Relaxed structures: amorphous Si49Al29B22 oxide

A learned potential made each cell by melting and quenching, and DFT then relaxed it at 0 K.

A cell of the glass, with its volume free (Al10B8O63Si18), relaxed in r2SCAN+rVV10:
99
Lattice="11.2214 0 0 0 11.2214 0 0 0 11.2214" pbc="T T T"
O 3.946 4.224 0.168
Si 4.655 0.405 0.386
Si 3.222 5.665 0.409
Si 5.801 6.807 0.398
O 6.75 5.488 0.52
Al 0.435 5.238 0.659
O 1.295 10.408 0.677
B 1.014 2.138 0.807
O 6.687 8.084 0.846
O 3.865 1.76 0.862
Si 7.26 4.044 0.939
O 4.321 6.642 1.107
O 6.058 3.039 1.215
O 0.601 3.41 1.189
Si 4.45 3.204 1.322
O 1.957 5.57 1.362
O 4.88 10.846 1.779
O 10.276 5.186 2.031
O 1.05 1.489 2.071
O 8.227 3.921 2.226
Al 1.25 10.877 2.28
O 8.795 7.399 2.368
Si 7.214 7.92 2.415
B 9.507 4.06 2.565
O 3.985 3.684 2.744
Si 0.592 2.968 2.883
O 6.179 6.787 2.958
Si 9.878 6.489 3.128
O 4.197 8.702 3.117
O 10.233 3.05 3.169
O 7.208 9.337 3.184
Si 4.309 10.255 3.165
O 2.717 10.787 3.389
O 0.048 7.047 3.612
Al 4.556 7.122 3.654
O 0.324 10.498 3.674
O 2.93 6.231 3.785
O 1.575 3.588 3.908
Al 3.147 4.465 4.042
O 9.079 5.517 4.2
O 5.1 10.86 4.459
Al 1.528 7.072 4.591
Si 1.568 10.232 4.682
Al 7.783 9.273 4.811
O 1.915 8.725 4.988
O 7.8 7.596 5.12
O 9.149 10.12 5.346
O 4.183 4.397 5.434
Si 8.077 6.059 5.406
O 4.897 7.006 5.354
O 6.743 5.189 5.726
B 5.393 10.732 5.764
O 1.677 0.051 5.883
Si 5.132 5.562 6.008
O 1.278 6.208 6.078
O 6.52 9.908 6.113
B 9.643 10.752 6.406
O 9.03 6.073 6.746
O 4.707 0.097 6.755
O 9.233 0.784 6.783
O 10.627 10.092 7.216
B 1.267 6.094 7.392
Al 1.653 0.694 7.457
O 4.801 5.782 7.622
B 4.401 1.054 7.717
O 8.175 8.514 7.742
Si 6.789 9.347 7.705
O 3.138 1.403 7.97
O 0.404 1.872 7.977
O 1.872 5.003 8.047
Si 8.49 6.907 8.016
O 5.568 8.365 8.032
Al 9.793 1.386 8.28
O 0.672 6.985 8.29
O 5.441 1.586 8.45
O 7.123 6.244 8.505
Si 5.613 6.803 8.552
O 6.922 10.631 8.663
Si 10.939 10.183 8.807
O 1.326 10.734 8.861
O 7.926 1.786 9.239
O 9.484 6.733 9.234
Si 6.554 0.833 9.329
Al 0.487 2.822 9.44
O 9.901 2.87 9.413
B 1.936 5.154 9.401
O 10.06 0.128 9.455
Si 10.952 7.275 9.587
O 10.909 8.88 9.707
B 8.616 2.775 9.939
O 1.03 4.335 10.131
O 2.737 6.002 10.082
O 5.264 6.906 10.102
O 3.682 10.961 10.518
Al 1.971 11.065 10.495
O 1.174 1.688 10.767
O 6.093 0.673 10.864
O 8.208 3.518 10.942
O 0.023 6.638 11.009

A cell of the glass, with its volume free (Al10B8O61Si17), relaxed in r2SCAN+rVV10:
96
Lattice="11.2078 0 0 0 11.2078 0 0 0 11.2078" pbc="T T T"
Si 5.573 10.073 0.298
Al 2.949 0.485 0.433
Si 6.319 4.756 0.649
O 0.571 5.278 0.552
O 0.423 8.138 0.629
O 4.52 11.183 0.804
O 5.154 8.624 0.889
O 7.018 10.556 0.94
Al 1.37 6.76 1.01
O 3.047 7.003 1.119
O 9.45 9.658 1.091
O 5.473 5.973 1.248
O 3.044 3.852 1.31
Si 4.576 7.289 1.547
Si 10.937 9.213 1.552
O 0.672 10.533 1.606
O 1.907 1.24 1.808
O 7.077 3.928 1.797
Si 8.117 9.991 1.941
Si 11.126 4.853 1.957
O 9.525 4.822 2.095
B 0.778 0.509 2.231
Al 2.146 2.952 2.478
O 0.574 3.608 2.691
Si 8.348 3.928 2.788
O 0.479 6.285 2.762
O 8.898 2.399 2.927
O 7.551 8.903 2.967
O 4.74 7.513 3.144
O 10.81 8.704 3.108
O 11.11 0.962 3.167
O 8.686 11.016 3.269
Si 9.573 1.165 3.674
O 3.109 2.791 3.848
Si 11.06 7.316 3.876
O 7.925 4.482 4.223
B 4.501 6.754 4.221
O 9.71 6.681 4.517
Al 7.832 9.733 4.478
O 3.178 6.467 4.575
O 5.5 6.26 5.013
O 4.977 1.49 5.147
O 0.834 7.521 5.123
O 9.514 1.284 5.295
Si 3.646 2.388 5.262
O 6.729 10.723 5.265
B 8.92 7.368 5.401
Si 2.38 7.504 5.537
O 8.768 8.675 5.468
O 3.119 8.915 5.549
Al 8.256 4.664 5.879
Si 5.767 0.436 6.123
O 3.952 3.824 6.087
O 2.604 1.562 6.163
Al 5.209 5.044 6.153
O 8.304 6.475 6.35
O 9.548 3.691 6.426
Si 10.015 2.173 6.587
O 6.678 4.164 6.686
O 0.35 1.853 6.772
O 6.68 1.458 7.041
O 4.78 10.782 7.046
B 1.694 1.922 7.134
O 2.503 6.886 7.075
Al 3.527 9.623 7.08
B 3.743 6.937 7.64
B 7.727 6.992 7.606
O 7.081 8.145 7.65
O 4.422 5.704 7.709
Si 6.398 2.86 7.77
O 2.001 3.243 7.843
Al 3.585 4.076 7.972
O 4.323 8.136 7.977
O 2.064 9.809 7.959
O 9.439 1.712 8.105
O 4.937 3.057 8.348
O 2.005 1.136 8.495
O 7.9 6.078 8.603
O 7.508 2.989 8.924
Al 5.879 8.452 8.922
Si 1.529 10.788 9.077
B 8.527 2.159 9.176
O 11.146 10.932 9.274
Si 1.956 2.595 9.449
Al 10.515 1.27 9.621
O 2.908 4.137 9.767
B 7.112 6.14 9.767
O 6.101 7.015 9.873
O 5.741 9.86 9.907
O 0.486 2.488 10.063
O 8.98 1.699 10.344
O 2.233 10.663 10.499
O 3.099 2.025 10.663
O 7.401 5.237 10.75
Si 3.696 3.548 11.124
O 5.271 3.748 11.096

A cell of the glass, with its volume free (Al10B8O61Si17), relaxed in r2SCAN+rVV10:
96
Lattice="11.1206 0 0 0 11.1206 0 0 0 11.1206" pbc="T T T"
O 9.22 6.719 0.089
O 9.335 10.44 0.182
Al 2.977 3.38 0.555
O 2.652 5.163 0.608
Al 10.943 10.578 0.757
O 4.738 7.222 0.927
O 2.43 8.149 0.935
O 0.528 1.001 1.008
O 4.605 3.291 1.072
O 0.297 6.032 1.135
O 5.952 0.544 1.18
Al 4.061 8.897 1.327
Si 8.076 3.993 1.44
Si 9.894 6.285 1.5
O 8.138 2.427 1.762
O 1.697 3.191 1.86
Al 1.395 5.001 1.963
O 6.687 4.607 2.06
O 9.28 4.88 2.072
Al 6.894 1.37 2.299
Si 1.281 1.572 2.291
O 10.954 9.684 2.278
Si 5.313 3.831 2.391
O 2.753 0.869 2.516
O 9.543 7.436 2.598
O 4.25 9.72 2.775
Si 9.762 8.97 3.002
O 8.371 9.834 2.991
O 4.31 4.888 3.127
O 5.755 2.493 3.27
O 1.296 5.634 3.533
Si 3.357 10.834 3.546
O 0.368 1.436 3.604
O 7.011 0.425 3.863
B 4.453 5.807 4.13
O 2.08 10.059 4.129
B 7.682 10.348 4.054
O 3.479 6.678 4.462
O 4.284 0.428 4.665
Al 5.664 1.418 4.727
O 10.168 8.973 4.677
Si 1.911 6.298 4.846
O 5.566 5.733 4.967
Al 0.923 9.307 5.104
Al 0.756 1.426 5.276
O 7.725 9.715 5.267
O 2.159 2.396 5.407
O 1.249 7.643 5.422
Si 8.919 8.746 5.846
O 6.423 2.206 6.033
O 4.198 3.737 5.961
O 1.931 5.115 5.967
O 8.467 7.248 6.139
O 0.829 10.849 6.178
O 10.74 2.209 6.288
Si 2.56 3.657 6.275
Si 5.153 4.961 6.329
B 9.517 2.11 6.761
O 8.735 3.23 6.96
O 6.65 4.677 7.016
O 8.907 0.887 7.06
O 9.581 9.426 7.139
Si 7.156 3.024 7.178
O 4.294 5.785 7.419
Al 7.626 6.389 7.394
Si 1.145 10.859 7.82
O 2.293 3.398 7.854
O 6.272 7.378 7.908
Si 9.41 10.799 8.002
O 3.692 8.232 8.072
O 1.624 9.336 8.098
O 2.273 0.775 8.252
Si 4.776 7.054 8.27
O 4.475 2.226 8.488
O 10.883 0.04 8.586
O 6.791 2.442 8.636
B 2.487 8.471 8.629
Si 2.875 2.202 8.772
O 8.431 5.879 8.805
B 5.648 1.737 8.974
O 8.346 10.515 9.138
O 5.694 0.608 9.699
O 2.153 7.794 9.849
O 4.555 6.578 9.888
O 2.57 2.488 10.301
Si 8.159 5.855 10.364
B 8.306 10.237 10.489
O 6.761 6.603 10.809
O 0.865 9.61 10.835
O 7.074 9.784 10.916
O 8.068 4.343 10.959
B 5.497 6.831 10.963
B 1.685 8.636 10.973
O 4.48 9.795 11.043
Si 5.775 10.765 10.993
Al 3.12 6.708 11.116

A cell of the glass, with its volume free (Al10B8O61Si17), relaxed in r2SCAN+rVV10:
96
Lattice="10.6348 0 0 0 10.6348 0 0 0 10.6348" pbc="T T T"
O 10.077 8.546 0.036
O 2.944 10.029 0.291
Al 9.759 5.201 0.594
Si 1.516 10.628 0.704
O 0.357 4.025 0.931
Al 6.032 7.123 0.957
O 1.281 1.642 1.095
O 6.929 5.664 1.052
O 5.836 0.192 1.238
O 7.241 8.482 1.2
Si 6.667 1.616 1.282
Al 9.069 8.503 1.437
O 5.715 2.886 1.557
O 9.31 6.657 1.682
O 0.964 9.913 2.008
O 5.109 8.256 2.09
Si 6.217 9.508 2.064
O 7.84 1.381 2.394
O 3.267 2.842 2.592
O 9.098 9.695 2.712
Al 1.671 2.309 2.841
Si 4.751 3.371 2.783
O 4.691 5.001 2.911
B 3.896 8.372 2.854
O 9.312 4.535 3.102
O 3.51 9.59 3.147
O 3.34 7.193 3.208
Si 9.172 6.14 3.254
Si 8.15 0.135 3.476
Al 1.811 9.816 3.515
O 6.709 9.92 3.53
O 0.455 3.099 3.73
O 7.775 6.652 3.859
O 10.501 6.733 3.899
O 1.803 0.906 4.028
Si 4.106 6.022 4.03
O 5.533 2.838 4.103
B 10.056 3.855 4.093
O 1.388 8.719 4.718
O 5.358 6.684 4.847
O 8.511 0.721 4.932
O 3.041 5.339 5.036
O 6.825 4.576 5.117
B 6.006 3.509 5.204
Si 6.901 6.191 5.182
Si 0.283 7.673 5.17
B 2.182 1.211 5.348
O 9.635 4.125 5.383
O 3.257 2.004 5.525
O 9.616 8.423 5.666
O 0.883 6.559 6.221
O 1.49 0.626 6.376
O 5.584 3.071 6.42
Si 2.35 5.93 6.413
O 7.535 6.798 6.501
O 0.021 2.406 6.585
B 9.767 3.486 6.607
O 5.069 0.511 6.685
Al 8.388 0.455 6.656
Si 4.407 1.988 6.686
O 3.263 7.217 6.825
B 0.325 1.125 6.873
Al 8.499 8.172 6.944
O 7.657 9.661 7.205
B 4.548 7.279 7.267
O 5.257 8.438 7.323
O 2.264 4.669 7.426
O 10.037 0.292 7.506
O 9.084 3.826 7.705
O 5.084 6.098 7.751
Si 4.882 9.948 7.783
O 7.751 1.544 8.032
O 3.733 2.487 8.063
O 3.335 9.92 8.144
O 9.732 8.261 8.322
Si 2.849 3.732 8.615
Al 8.565 2.93 9.125
Al 9.878 9.956 9.12
O 5.771 10.451 9.066
Si 7.191 0.532 9.239
Si 5.009 5.626 9.287
O 1.559 7.846 9.267
Al 2.364 9.372 9.393
O 1.701 3.028 9.475
Si 0.007 7.508 9.499
O 3.725 4.69 9.577
O 6.324 4.686 9.561
O 10.271 6.01 9.795
O 0.839 10.47 9.806
O 9.93 2.157 9.921
O 8.362 10.29 9.863
O 5.007 6.929 10.242
O 7.13 1.823 10.343
O 8.382 4.224 10.516
Si 0.597 2.77 10.605
B 7.153 4.857 10.627

A cell of the glass, with its volume free (Al10B8O61Si17), relaxed in r2SCAN+rVV10:
96
Lattice="11.3093 0 0 0 11.3093 0 0 0 11.3093" pbc="T T T"
O 0.621 11.11 0.012
O 0.426 4.451 0.135
Al 10.872 1.14 0.199
O 3.66 7.408 0.345
Al 5.214 8.162 0.347
Si 2.109 7.38 0.533
Si 7.914 11.092 0.5
O 7.625 3.18 0.628
O 7.978 5.504 0.583
B 1.304 10.176 0.675
O 9.322 0.579 0.887
O 7.993 9.663 1.125
O 6.759 0.761 1.213
Al 4.874 1.117 1.401
O 10.943 2.313 1.638
Si 0.004 3.954 1.637
O 1.418 6.854 1.833
Si 7.046 2.327 1.898
O 1.763 10.272 1.923
O 9.963 4.785 1.955
O 5.864 8.338 2.072
O 5.503 2.576 2.186
Si 8.645 5.664 2.223
O 8.578 7.234 2.293
O 4.148 11.282 2.411
Al 7.64 8.678 2.475
Al 9.678 1.317 2.571
O 1.148 4.236 2.684
O 3.671 8.731 2.813
O 8.227 2.144 2.945
Si 3.06 10.239 2.91
B 4.905 8.217 3.075
O 7.659 4.877 3.274
Al 1.608 5.827 3.271
O 10.315 0.126 3.587
O 3.175 5.931 3.945
O 7.768 9.578 3.901
O 5.204 7.556 4.21
O 9.482 5.633 4.431
O 2.565 10.45 4.392
B 8.35 4.78 4.489
O 0.485 6.148 4.573
B 10.727 5.498 5.006
Si 4.069 6.679 5.014
Si 10.136 0.202 5.208
B 8.065 9.635 5.208
O 9.94 1.776 5.509
O 8.143 3.976 5.52
O 8.888 10.6 5.737
Al 1.798 11.169 5.678
O 0.155 10.945 5.933
O 4.864 5.656 5.993
O 3.212 7.688 6.004
O 7.508 8.685 6.04
O 10.853 4.567 6.084
Al 9.523 3.233 6.284
O 2.718 0.991 6.51
O 2.269 3.631 6.855
Al 1.034 4.783 7.108
Si 2.365 2.167 7.529
O 1.374 6.409 7.487
Si 2.686 7.36 7.509
Si 5.21 5.893 7.556
Si 7.384 8.19 7.551
O 6.459 6.885 7.672
O 9.697 3.055 7.985
O 0.842 1.852 8.098
O 8.845 7.676 8.059
O 5.543 4.476 8.245
O 3.908 6.574 8.27
O 2.225 8.664 8.362
O 6.75 9.356 8.462
O 3.395 2.118 8.776
Si 11.012 2.732 8.804
O 0.553 4.281 8.892
O 5.269 0.198 8.968
B 6.169 3.856 9.267
Si 9.571 7.515 9.475
Si 4.619 1.531 9.641
Al 1.074 8.443 9.599
O 10.705 8.628 9.599
Si 6.224 10.357 9.602
O 5.828 2.63 9.692
O 10.256 6.04 9.709
O 7.19 4.521 9.957
Si 0.331 5.368 10.143
O 10.664 2.216 10.244
O 7.575 11.076 10.238
O 1.372 6.679 10.411
O 8.464 7.555 10.649
O 5.418 9.622 10.785
O 6.236 6.888 11.125
O 4.17 1.263 11.157
B 7.569 4.303 11.232
B 7.528 6.741 11.154
O 1.554 8.923 11.294
